Relaxed structures: amorphous SiO2/HfO2 with an oxide layer of 50% Nb and 50% Pm

Each slab has the added oxide between SiO2 below and HfO2 above. Learned potentials melted, quenched and relaxed it. DFT then relaxed only its middle, for up to 12 steps.

A slab (Hf24Nb4O112Pm4Si24), relaxed in r2SCAN:
168
Lattice="10.5 0 0 0 10.5 0 0 0 30" pbc="T T F"
O 3.506 0.895 5.336
O 6.03 0.002 5.464
O 0.724 1.404 5.487
O 8.492 1.073 5.564
O 3.828 8.836 5.776
Si 4.524 10.298 6
Si 2.151 1.126 6.219
Si 9.848 1.529 6.344
O 1.508 7.546 6.337
Si 7.138 0.727 6.409
O 4.62 3.964 6.449
O 7.426 4.479 6.393
O 1.972 4.996 6.546
O 9.909 5.659 6.627
O 9.697 3.078 6.75
Si 2.565 8.672 6.82
O 1.912 10.171 6.941
O 6.497 2.115 6.98
Si 0.924 6.165 7.011
O 2.488 2.455 7.115
Si 6.124 3.7 7.052
Si 3.104 3.962 7.116
Si 8.919 4.444 7.099
O 4.598 0.019 7.638
O 7.571 10.186 7.593
O 9.974 0.565 7.657
O 3.237 8.404 8.294
Si 8.942 10.105 8.475
O 6.092 4.233 8.595
O 3.309 4.565 8.581
O 0.801 6.593 8.58
O 8.658 4.427 8.717
O 9.435 8.549 8.71
Si 4.135 9.627 8.922
Si 10.453 7.602 9.509
O 5.519 9.207 9.637
Si 7.336 4.202 9.654
O 8.786 0.255 9.925
O 3.262 10.416 10.044
Si 3.593 4.487 10.186
O 0.991 8.535 10.335
O 7.622 2.851 10.493
O 4.334 5.888 10.567
O 9.519 6.849 10.595
O 6.906 5.196 10.847
O 4.535 3.362 10.945
O 2.143 4.201 10.861
Si 5.892 9.019 11.203
O 6.347 7.522 11.38
Si 8.597 0.003 11.5
Si 5.691 6.077 11.458
O 7.116 9.912 11.715
Si 3.347 10.324 11.672
Si 0.728 8.907 11.896
Si 7.69 2.622 12.1
O 0.045 5.004 12.063
Si 9.888 6.469 12.122
O 4.547 9.304 12.061
O 9.806 9.637 12.081
O 3.719 1.255 12.262
O 8.658 1.365 12.329
Si 1.515 4.444 12.331
Si 4.625 2.58 12.391
O 1.966 9.824 12.352
O 6.202 2.275 12.653
O 0.492 7.52 12.701
O 8.364 3.732 13.023
O 5.284 5.867 13.017
O 8.565 6.369 13.042
O 2.481 5.473 13.101
O 1.377 3.141 13.33
O 4.088 3.284 13.734
Si 8.492 5.033 13.979
Nb 3.874 6.04 14.323
O 2.973 7.625 14.546
O 9.896 5.056 14.83
Nb 2.412 3.14 14.933
O 7.232 4.923 14.943
O 2.633 1.337 15.648
O 3.165 4.707 15.582
Pm 7.171 2.679 16.042
O 4.72 6.68 16.014
O 8.808 1.203 16.071
O 5.312 1.265 16.342
O 1.12 3.348 16.352
Nb 10.174 5.657 16.647
Hf 3.03 7.83 16.607
O 8.995 6.987 16.666
Pm 0.222 1.107 16.8
O 1.401 6.516 16.772
Pm 6.767 6.06 16.857
O 4.638 9.305 17.043
Nb 3.835 0.619 17.05
O 5.662 4.063 17.076
O 8.707 4.256 17.126
O 1.985 9.549 17.07
O 3.652 2.196 18.339
O 7.116 2.517 18.744
O 10.335 2.477 18.713
Pm 1.816 3.82 18.686
O 10.393 5.215 18.724
O 3.357 7.726 18.695
O 6.978 7.763 18.716
O 10.418 10.375 18.831
O 3.708 5.033 18.885
O 6.991 10.251 18.927
Hf 5.337 3.787 18.989
O 7.004 5.105 19.011
O 10.45 7.911 18.951
O 3.535 10.318 19
Hf 5.285 9.031 19.124
Hf 8.748 3.772 19.158
Hf 1.651 9.038 19.206
Hf 8.701 8.977 19.27
Hf 3.517 1.221 20.449
Hf 7.007 1.188 20.369
Hf 10.493 1.237 20.398
O 1.809 2.277 20.417
Hf 3.466 6.349 20.385
Hf 0.025 6.428 20.415
O 5.224 2.304 20.49
Hf 6.931 6.451 20.471
O 5.183 7.574 20.533
O 1.775 7.585 20.641
O 8.747 2.3 20.687
O 8.675 7.574 20.682
O 8.822 5.037 20.839
O 1.71 5.084 20.781
O 1.695 10.284 20.835
O 5.266 10.265 20.844
O 8.763 10.263 20.84
O 5.274 5.045 20.882
O 0.003 0.932 22.52
O 3.498 0.93 22.524
O 7.002 0.931 22.526
O 0.004 6.181 22.517
O 3.489 6.182 22.517
O 6.994 6.181 22.513
O 0.004 3.655 22.719
O 3.501 3.654 22.717
O 7.005 3.656 22.714
O 3.497 8.905 22.718
O 6.998 8.905 22.709
O 10.497 8.906 22.712
Hf 1.752 4.772 23.005
Hf 5.251 4.771 22.998
Hf 8.755 4.769 23.001
Hf 1.747 10.023 23.005
Hf 5.249 10.022 23.008
Hf 8.749 10.023 23.004
Hf 0.003 2.183 24.108
Hf 3.503 2.185 24.108
Hf 7.004 2.188 24.108
Hf 3.495 7.433 24.102
Hf 6.996 7.435 24.097
Hf 10.497 7.436 24.102
O 1.75 0.891 24.48
O 5.252 0.892 24.481
O 8.757 0.892 24.478
O 1.754 3.334 24.535
O 5.255 3.335 24.528
O 8.753 3.335 24.535
O 1.748 6.143 24.479
O 5.244 6.142 24.467
O 8.748 6.144 24.468
O 1.744 8.585 24.532
O 5.249 8.582 24.53
O 8.745 8.584 24.529

A slab (Hf24Nb4O112Pm4Si24), relaxed in r2SCAN:
168
Lattice="10.5 0 0 0 10.5 0 0 0 30" pbc="T T F"
O 4.682 3.587 5.478
O 3.889 1.062 5.562
O 7.399 4.626 5.59
O 5.248 6.187 5.555
O 4.439 8.883 5.652
O 2.062 2.992 5.915
O 0.279 1.008 5.994
Si 5.783 4.693 5.973
Si 3.622 2.554 6.201
O 9.86 3.636 6.166
O 9.553 6.292 6.324
Si 5.192 7.603 6.35
O 8.658 9.953 6.251
Si 4.602 10.347 6.359
O 6.201 0.14 6.527
Si 0.587 2.57 6.486
Si 8.778 4.847 6.49
O 6.732 8.081 6.627
O 0.325 8.695 6.761
Si 10.162 10.208 6.792
Si 7.301 9.563 7.029
Si 10.303 7.266 7.415
O 5.727 4.439 7.565
O 4.367 7.405 7.72
O 3.867 2.398 7.82
O 4.069 10.345 7.904
O 8.222 4.952 8.037
O 1.017 6.368 8.031
O 0.714 2.523 8.102
O 10.142 0.188 8.346
O 7.586 9.566 8.632
Si 6.739 4.906 8.723
O 9.318 7.638 8.659
Si 4.22 1.172 8.846
Si 10.347 1.604 9.113
Si 4.479 6.776 9.194
O 8.896 2.258 9.309
O 3.231 5.761 9.382
O 5.915 6.102 9.4
Si 1.624 6.038 9.496
O 5.64 1.331 9.578
Si 8.476 8.606 9.651
O 0.73 4.766 9.938
O 3.087 1.347 10.034
O 7.049 3.951 10.012
O 4.413 8.059 10.175
O 0.551 1.279 10.51
O 7.636 7.508 10.517
Si 8.204 2.971 10.576
O 1.492 7.15 10.67
O 9.285 9.411 10.813
Si 6.081 0.997 11.111
Si 1.955 1.731 11.154
O 6.197 9.873 11.176
Si 0.406 4.275 11.447
O 7.418 1.834 11.453
O 9.409 3.602 11.484
Si 5.091 8.704 11.461
O 1.635 3.226 11.716
O 4.887 1.371 12.146
Si 7.35 7.191 12.075
Si 1.267 6.985 12.3
O 0.446 5.546 12.441
O 5.785 7.576 12.377
Si 9.519 9.17 12.445
O 3.926 9.36 12.367
O 2.324 0.91 12.511
O 7.468 5.624 12.477
O 0.344 8.257 12.695
Si 3.812 0.405 12.869
O 8.292 8.167 12.947
O 2.571 6.922 13.221
O 9.559 0.014 13.3
O 6.684 0.981 14.181
Nb 6.919 4.904 14.178
O 5.323 4.077 14.321
O 4.01 0.254 14.45
O 8.172 3.724 14.73
Pm 3.647 7.965 14.84
Pm 8.882 1.466 14.864
O 6.419 6.599 14.928
O 2.125 3.047 15.241
O 1.801 9.138 15.389
Nb 5.822 0.56 15.681
O 5.718 9.146 15.663
O 8.745 8.913 15.799
Pm 2.306 0.973 15.879
Pm 3.733 4.088 15.995
Nb 7.255 7.866 16.183
O 0.088 0.65 16.442
Hf 0.197 8.966 16.449
O 4.462 1.731 16.526
O 7.388 1.103 16.608
O 3.789 6.446 16.615
O 8.114 6.367 16.814
O 0.517 6.928 16.83
O 6.652 8.06 17.979
O 3.179 10.112 18
O 2.187 2.004 18.306
O 2.24 4.838 18.27
O 0.824 9.395 18.261
O 5.854 0.024 18.442
O 9.265 2.336 18.375
O 5.848 2.607 18.442
O 9.448 4.974 18.442
Nb 0.56 6.071 18.448
O 9.003 10.318 18.483
Hf 0.296 1.033 18.594
O 5.798 5.463 18.598
Hf 3.853 6.316 18.646
Hf 4.195 1.255 18.688
Hf 7.504 1.296 18.736
Hf 7.737 6.41 18.832
O 1.973 7.24 19.226
O 9.693 7.353 19.173
O 4.278 8.005 19.597
Hf 2.442 9.197 19.627
Hf 5.91 9.127 19.898
Hf 2.213 3.598 19.984
Hf 9.329 3.668 20.008
Hf 5.798 3.895 19.971
Hf 9.24 9.107 20.016
O 0.514 2.481 20.181
O 4.012 2.673 20.155
O 7.548 2.664 20.264
O 7.511 7.902 20.263
O 0.605 5.066 20.392
O 7.629 5.13 20.418
O 3.947 5.15 20.373
O 0.567 10.293 20.409
O 4.069 10.449 20.399
O 7.535 10.46 20.449
O 2.305 3.987 22.079
O 5.804 3.986 22.078
O 9.3 3.988 22.081
O 2.315 9.237 22.075
O 5.816 9.236 22.079
O 9.31 9.238 22.076
O 2.308 1.266 22.269
O 5.809 1.265 22.276
O 9.308 1.269 22.272
O 2.309 6.515 22.273
O 5.811 6.516 22.275
O 9.31 6.516 22.274
Hf 0.558 0.153 22.554
Hf 4.058 0.152 22.559
Hf 7.559 0.152 22.562
Hf 0.558 5.402 22.561
Hf 4.059 5.402 22.559
Hf 7.558 5.401 22.563
Hf 2.305 2.737 23.662
Hf 5.805 2.74 23.664
Hf 9.305 2.738 23.666
Hf 2.312 7.99 23.661
Hf 5.813 7.989 23.665
Hf 9.312 7.989 23.662
O 0.551 4.034 24.035
O 4.054 4.037 24.036
O 7.549 4.034 24.039
O 0.561 9.285 24.028
O 4.063 9.288 24.036
O 7.564 9.285 24.038
O 0.557 1.591 24.086
O 4.053 1.594 24.084
O 7.557 1.591 24.09
O 0.562 6.843 24.089
O 4.061 6.846 24.084
O 7.563 6.842 24.09

A slab (Hf24Nb4O112Pm4Si24), relaxed in r2SCAN:
168
Lattice="10.5 0 0 0 10.5 0 0 0 30" pbc="T T F"
O 6.337 0.711 5.54
O 6.951 3.549 5.47
O 4.456 2.57 5.841
O 8.089 6.135 5.796
O 9.718 8.455 5.853
Si 6.037 2.273 5.982
O 7.079 8.586 6.022
O 1.895 8.942 6.004
O 0.237 0.528 6.147
Si 7.242 4.876 6.443
Si 8.378 7.651 6.388
Si 0.393 9.435 6.446
O 2.039 2.406 6.477
O 3.613 6.975 6.532
O 4.548 9.423 6.512
Si 6.135 9.835 6.462
O 5.799 5.492 6.836
Si 3.227 8.515 6.859
O 9.952 2.892 6.968
Si 0.662 1.818 7.053
Si 3.451 2.865 7.096
O 3.433 4.455 7.379
Si 4.321 5.8 7.402
O 6.229 2.314 7.579
O 8.01 4.345 7.787
O 8.595 7.397 7.975
O 6.647 10.227 7.959
O 0.296 9.447 8.059
Si 8.977 3.139 8.251
O 2.76 8.645 8.433
O 3.767 2.085 8.514
Si 6.831 1.205 8.58
O 0.946 1.65 8.664
O 8.358 1.677 8.682
O 4.397 6.359 8.899
Si 1.286 8.733 9.121
O 0.512 7.299 9.297
Si 9.34 7.268 9.395
O 9.768 3.643 9.568
O 5.867 1.354 9.919
Si 4.303 1.995 10.023
Si 1.343 0.987 10.104
O 8.809 5.927 10.078
O 6.163 7.918 10.157
O 8.806 8.496 10.289
O 1.39 9.836 10.297
Si 4.783 7.059 10.352
O 2.931 1.246 10.606
O 4.581 3.443 10.606
Si 9.35 4.604 10.83
O 3.627 7.952 11.013
Si 7.372 8.5 11.091
O 0.246 1.394 11.212
O 5.124 5.818 11.39
O 2.626 4.926 11.525
O 7.169 9.998 11.571
Si 4.19 4.559 11.707
O 8.267 3.815 11.751
O 10.486 5.093 11.886
Pm 7.437 1.585 12.055
O 7.491 7.436 12.318
Pm 3.272 9.831 12.336
O 4.864 1.29 12.413
Si 0.183 0.923 12.826
Nb 1.757 6.1 12.798
O 1.373 8.068 12.879
O 9.993 9.93 13.057
O 4.402 3.812 13.175
O 1.693 0.748 13.294
O 9.508 1.917 13.367
Si 4.874 2.297 13.657
O 3.231 6.122 13.793
Si 0.161 8.666 13.807
Pm 9.426 4.212 13.895
Si 7.939 7.414 13.854
O 9.57 7.472 13.935
O 6.497 2.337 14.059
O 4.467 9.432 14.113
O 0.97 5.191 14.232
O 7.55 5.955 14.506
O 7.302 8.703 14.601
O 4.072 2.117 15.051
Pm 2.856 4.288 15.341
O 0.745 8.937 15.296
O 0.607 2.959 15.439
Hf 5.636 9.111 15.495
O 5.129 7.184 15.862
Hf 6.835 2.479 16.092
O 8.575 3.498 16.065
O 5.811 4.235 16.112
Nb 6.468 6.026 16.306
O 5.742 0.49 16.368
O 8.337 1.042 16.456
Si 1.217 9.696 16.634
O 2.804 10.07 16.579
Nb 10.053 2.271 16.723
O 7.877 7.163 16.845
O 0.411 0.559 16.855
Hf 3.891 1.116 17.042
O 2.641 5.606 17.188
O 2.967 2.827 17.283
O 1.001 8.736 17.962
O 6.466 2.193 18.11
Hf 7.641 0.34 18.219
O 0.499 3.079 18.176
O 5.992 6.067 18.213
O 6.366 9.127 18.256
Hf 2.309 7.16 18.57
Hf 2.376 4.165 18.707
O 8.88 9.302 18.733
Hf 7.73 7.508 18.822
O 9.056 1.495 18.933
O 8.434 5.598 18.869
O 0.747 5.671 18.853
O 3.772 8.413 18.907
O 4.33 0.684 19.029
O 4.226 3.629 19.459
O 3.319 5.855 19.707
Hf 5.155 9.339 19.838
Hf 5.564 2.25 19.903
Hf 0.044 9.093 19.93
Hf 10.48 2.275 20.031
Hf 5.244 5.474 19.952
Nb 9.821 5.54 20.056
O 6.605 0.427 20.33
O 9.229 7.444 20.337
O 0.89 0.403 20.363
O 6.277 7.461 20.389
O 1.403 7.696 20.382
O 1.508 3.658 20.47
O 6.509 3.955 20.488
O 9.319 3.834 20.56
O 0.076 2.177 22.076
O 5.324 2.178 22.083
O 0.076 5.678 22.077
O 5.325 5.677 22.083
O 0.076 9.177 22.078
O 5.326 9.177 22.082
O 2.603 2.172 22.278
O 7.851 2.173 22.278
O 2.603 5.673 22.276
O 7.852 5.674 22.277
O 2.604 9.173 22.274
O 7.854 9.172 22.278
Hf 1.491 0.422 22.562
Hf 6.74 0.422 22.567
Hf 1.491 3.923 22.561
Hf 6.739 3.923 22.567
Hf 1.49 7.423 22.56
Hf 6.74 7.423 22.567
Hf 4.076 2.171 23.667
Hf 9.328 2.172 23.662
Hf 4.075 5.672 23.667
Hf 9.327 5.672 23.663
Hf 4.075 9.171 23.666
Hf 9.328 9.171 23.664
O 0.123 0.426 24.034
O 5.371 0.424 24.039
O 0.123 3.924 24.033
O 5.372 3.924 24.041
O 0.124 7.425 24.035
O 5.371 7.425 24.041
O 2.931 0.422 24.089
O 8.183 0.422 24.09
O 2.93 3.923 24.089
O 8.183 3.923 24.089
O 2.93 7.422 24.088
O 8.182 7.422 24.091

A slab (Hf24Nb4O112Pm4Si24), relaxed in r2SCAN:
168
Lattice="10.5 0 0 0 10.5 0 0 0 30" pbc="T T F"
O 7.549 8.555 5.387
O 10.416 8.448 5.524
O 9.002 6.321 5.568
O 5.518 10.246 5.731
O 6.22 2.295 5.919
Si 8.935 7.883 5.928
O 3.552 1.296 6.028
O 8.865 1.651 6.112
O 2.268 9.375 6.14
O 2.024 6.709 6.181
O 0.997 1.225 6.257
O 0.493 4.634 6.327
Si 5.123 1.172 6.409
O 8.237 4.099 6.378
Si 1.264 8.144 6.427
Si 6.49 9.203 6.466
Si 7.66 2.62 6.631
Si 9.44 5.14 6.596
Si 2.34 0.419 6.663
Si 1.809 5.321 7.047
Si 10.136 1.412 7.082
O 3.163 4.462 7.349
O 5.609 8.139 7.321
O 8.773 8.165 7.537
O 7.305 10.165 7.514
O 9.89 0.076 7.96
O 5.156 1.197 8.047
O 0.75 8.021 7.977
O 10.246 2.674 8.11
O 9.471 5.821 8.074
O 7.465 2.416 8.235
Si 8.641 9.618 8.239
O 2.434 0.303 8.272
O 1.423 5.681 8.6
O 5.323 3.706 8.747
Si 4.047 4.688 8.741
O 4.529 6.225 8.753
Si 0.167 6.698 8.773
Si 5.025 7.752 8.797
Si 6.013 2.256 8.944
O 3.753 8.69 9.214
Si 2.764 9.9 9.571
Si 10.077 2.939 9.731
O 8.261 9.88 9.806
O 6.124 7.92 9.994
O 3.309 4.211 10.094
O 9.403 4.33 10.22
O 10.111 6.94 10.241
O 6.503 1.55 10.332
O 9.202 1.758 10.365
O 1.052 2.937 10.37
O 1.477 9.286 10.372
O 3.507 0.433 10.57
Si 7.949 0.784 10.621
Si 9.247 5.742 10.993
O 7.691 6.102 11.021
Si 2.251 3.657 11.173
Si 6.717 7.347 11.407
Si 1.11 9.098 11.96
Si 3.153 0.842 12.082
O 2.81 2.445 12.131
O 1.854 4.944 12.057
O 7.949 0.433 12.191
O 5.503 6.746 12.312
O 7.566 8.39 12.307
O 10.057 9.342 12.292
O 9.918 5.765 12.455
O 1.466 7.583 12.471
O 2.011 10.314 12.645
Si 0.979 6.059 12.857
Si 8.546 9.572 12.872
O 4.52 0.747 12.96
O 5.082 3.936 13.215
Nb 5.477 5.691 13.919
Nb 5.098 2.219 14.019
O 1.072 5.785 14.423
O 7.226 5.998 14.373
O 8.583 9.807 14.463
O 6.753 1.908 14.602
O 0.538 1.715 14.753
O 4.202 6.471 14.935
O 3.813 2.144 15.351
O 2.669 9.632 15.375
Pm 8.856 1.666 15.58
Nb 1.666 0.654 15.764
O 5.897 4.442 15.904
O 8.965 4.066 16.072
Hf 0.294 5.422 16.183
O 9.179 6.643 16.151
Nb 7.526 5.422 16.311
Pm 3.47 7.925 16.57
Pm 8.652 8.798 16.566
O 0.127 10.378 16.636
O 6.632 7.223 16.706
O 1.59 3.99 16.892
O 1.503 6.813 17.042
O 7.577 0.443 17.078
Pm 4.038 3.536 17.17
O 2.186 1.193 17.465
O 7.452 5.391 18.276
O 4.539 5.824 18.312
O 5.161 1.757 18.412
O 4.918 8.933 18.378
O 10.184 5.335 18.469
O 2.218 8.875 18.509
Hf 6.361 0.078 18.599
O 10.304 1.898 18.608
O 7.464 8.776 18.639
O 10.127 8.774 18.598
Hf 0.95 0.036 18.731
Hf 0.986 3.648 18.775
Hf 6.292 7.056 18.753
Hf 1.106 7.123 19.062
O 2.846 3.066 19.166
O 1.937 5.302 19.514
O 7.815 0.334 20
O 2.609 0.352 20.041
Hf 8.824 5.243 20.035
Hf 4.084 1.884 20.142
O 7.88 3.494 20.06
Hf 3.674 9.05 20.071
Hf 9.027 1.937 20.206
Hf 3.792 5.531 20.179
Hf 8.863 8.814 20.167
O 7.777 6.983 20.26
O 2.62 7.364 20.429
O 5.116 7.178 20.54
O 5.164 0.084 20.556
O 10.349 0.06 20.552
O 10.396 3.655 20.608
O 10.266 7.167 20.612
O 4.87 3.748 20.651
O 3.918 1.917 22.262
O 9.17 1.921 22.253
O 3.919 5.414 22.262
O 9.171 5.413 22.252
O 3.923 8.914 22.26
O 9.174 8.913 22.252
O 1.198 1.909 22.454
O 6.445 1.913 22.457
O 1.198 5.409 22.456
O 6.447 5.412 22.458
O 1.201 8.91 22.451
O 6.448 8.912 22.453
Hf 0.088 0.158 22.736
Hf 5.335 0.162 22.746
Hf 0.085 3.659 22.739
Hf 5.333 3.663 22.747
Hf 0.088 7.158 22.737
Hf 5.336 7.163 22.746
Hf 2.669 1.908 23.846
Hf 7.923 1.912 23.84
Hf 2.67 5.408 23.846
Hf 7.924 5.41 23.841
Hf 2.67 8.908 23.844
Hf 7.924 8.911 23.838
O 3.966 0.162 24.218
O 9.218 0.164 24.206
O 3.964 3.663 24.221
O 9.216 3.664 24.213
O 3.966 7.161 24.217
O 9.218 7.161 24.209
O 1.524 0.157 24.268
O 6.779 0.161 24.267
O 1.523 3.657 24.269
O 6.776 3.662 24.271
O 1.524 7.16 24.268
O 6.778 7.163 24.268

A slab (Hf24Nb4O112Pm4Si24), relaxed in r2SCAN:
168
Lattice="10.5 0 0 0 10.5 0 0 0 30" pbc="T T F"
O 5.884 4.93 5.477
O 6.747 2.186 5.564
O 7.482 9.965 5.63
O 4.007 6.961 5.762
O 6.456 7.503 5.776
O 4.28 2.982 5.926
O 2.395 1.121 6.046
O 2.08 8.963 5.97
Si 5.82 3.424 6.133
O 1.711 3.65 6.13
O 1.597 6.34 6.099
Si 5.43 6.338 6.205
Si 7.099 0.85 6.43
Si 7.484 8.54 6.442
O 9.919 5.189 6.549
Si 2.645 7.499 6.451
O 8.898 7.745 6.488
Si 2.865 2.581 6.567
Si 1.023 4.974 6.741
Si 1.762 10.338 6.801
O 0.201 0.15 7.13
O 5.765 0.5 7.33
Si 9.241 6.435 7.378
O 8.332 1.097 7.45
O 6.34 3.605 7.674
O 5.428 6.012 7.82
O 7.07 8.876 7.99
O 7.943 5.783 8.07
O 2.886 7.628 8.056
O 3.097 2.569 8.166
O 2.472 10.2 8.244
Si 9.657 0.679 8.26
O 1.308 4.886 8.343
Si 6.574 5.019 8.457
O 10.321 6.966 8.5
Si 6.027 9.979 8.58
Si 3.154 8.936 8.978
O 10.076 2.051 9.055
O 4.735 9.194 9.108
Si 2.486 3.534 9.354
Si 0.447 5.843 9.482
O 9.703 10.072 9.458
O 9.866 4.731 9.864
O 6.424 5.067 10.032
O 6.722 10.355 9.995
O 3.664 4.166 10.127
Si 10.129 3.142 10.245
O 1.295 3.147 10.384
O 2.589 8.753 10.429
O 1.457 6.349 10.589
O 6.778 7.679 10.868
Si 9.947 9.83 11.092
Si 6.991 9.273 11.227
Si 6.534 6.117 11.297
O 8.985 3.017 11.371
Si 1.729 7.779 11.372
O 0.269 8.438 11.445
O 8.499 9.465 11.694
O 0.128 0.495 11.914
O 5.057 6.076 12.018
O 7.842 5.491 12.075
Pm 3.961 3.626 12.339
Si 7.968 3.854 12.4
O 6.075 9.738 12.448
O 6.387 3.456 12.477
O 2.644 7.634 12.678
O 2.655 1.697 12.94
O 2.442 5.124 13.244
Nb 4.045 6.661 13.648
O 8.437 3.442 13.88
O 4.916 2.166 14.009
Si 5.621 9.56 13.991
O 4.147 10.203 14.033
Pm 0.786 0.335 14.102
Si 3.635 1.225 14.136
O 5.279 7.955 14.12
O 4.881 5.056 14.342
Hf 6.313 3.486 14.714
Si 1.858 5.195 14.784
O 0.32 5.138 15.13
O 6.718 10.083 15.052
O 1.366 9.022 15.234
O 2.859 6.485 15.336
O 2.655 1.259 15.435
O 9.517 0.587 15.536
O 7.383 5.088 15.53
O 2.647 4.028 15.572
O 7.323 2.188 15.942
Pm 9.465 3.503 16.053
O 5.012 3.342 16.318
Nb 7.882 0.513 16.404
O 5.483 6.766 16.53
Hf 4.268 5.105 16.607
O 3.81 9.544 16.741
Hf 2.646 2.539 17.026
Nb 2.046 8.83 16.952
Nb 7.116 6.072 17.101
O 0.744 2.518 17.209
O 8.737 4.838 17.696
O 6.969 10.087 17.846
O 0.89 7.418 17.904
O 8.213 7.429 17.873
O 1.09 10.048 17.868
O 8.68 1.5 18.114
O 3.138 4.379 18.076
O 6.029 4.92 18.14
Hf 4.911 9.815 18.403
Hf 10.111 6.013 18.533
O 2.866 1.365 18.626
O 3.076 8.407 18.834
O 5.431 1.296 18.975
O 0.78 4.686 19.202
O 5.757 8.2 19.228
Pm 0.479 1.262 19.323
Hf 7.287 1.256 19.562
O 9.597 9.579 19.616
Hf 7.893 8.269 19.779
Hf 0.762 8.493 19.899
Hf 2.613 4.73 20.023
O 4.351 5.976 20.12
O 9.664 7.09 20.092
Hf 5.985 4.753 20.154
O 4.408 3.444 20.318
Hf 3.793 1.538 20.394
O 4.296 10.039 20.385
O 7.163 3.041 20.508
Hf 4.052 7.929 20.476
O 1.993 2.81 20.625
O 7.107 6.454 20.594
O 2.024 6.763 20.632
O 1.649 10.13 20.634
O 7.222 10.068 20.61
O 0.411 1.309 22.237
O 5.662 1.306 22.239
O 0.407 4.796 22.248
O 5.658 4.796 22.241
O 0.409 8.295 22.237
O 5.66 8.297 22.235
O 2.935 1.299 22.428
O 8.185 1.303 22.436
O 2.932 4.795 22.442
O 8.183 4.8 22.445
O 2.931 8.293 22.426
O 8.182 8.301 22.433
Hf 1.815 3.046 22.727
Hf 7.067 3.05 22.729
Hf 1.815 6.544 22.727
Hf 7.067 6.549 22.724
Hf 1.82 10.047 22.714
Hf 7.07 10.051 22.723
Hf 4.401 1.296 23.819
Hf 9.655 1.3 23.822
Hf 4.403 4.794 23.824
Hf 9.651 4.799 23.831
Hf 4.4 8.294 23.814
Hf 9.651 8.3 23.82
O 0.443 3.046 24.201
O 5.691 3.048 24.198
O 5.691 6.548 24.191
O 0.442 6.551 24.198
O 3.252 10.044 24.24
O 5.691 10.047 24.186
O 0.443 10.051 24.182
O 3.252 3.042 24.253
O 8.503 3.049 24.258
O 3.253 6.549 24.25
O 8.502 6.554 24.252
O 8.504 10.05 24.25
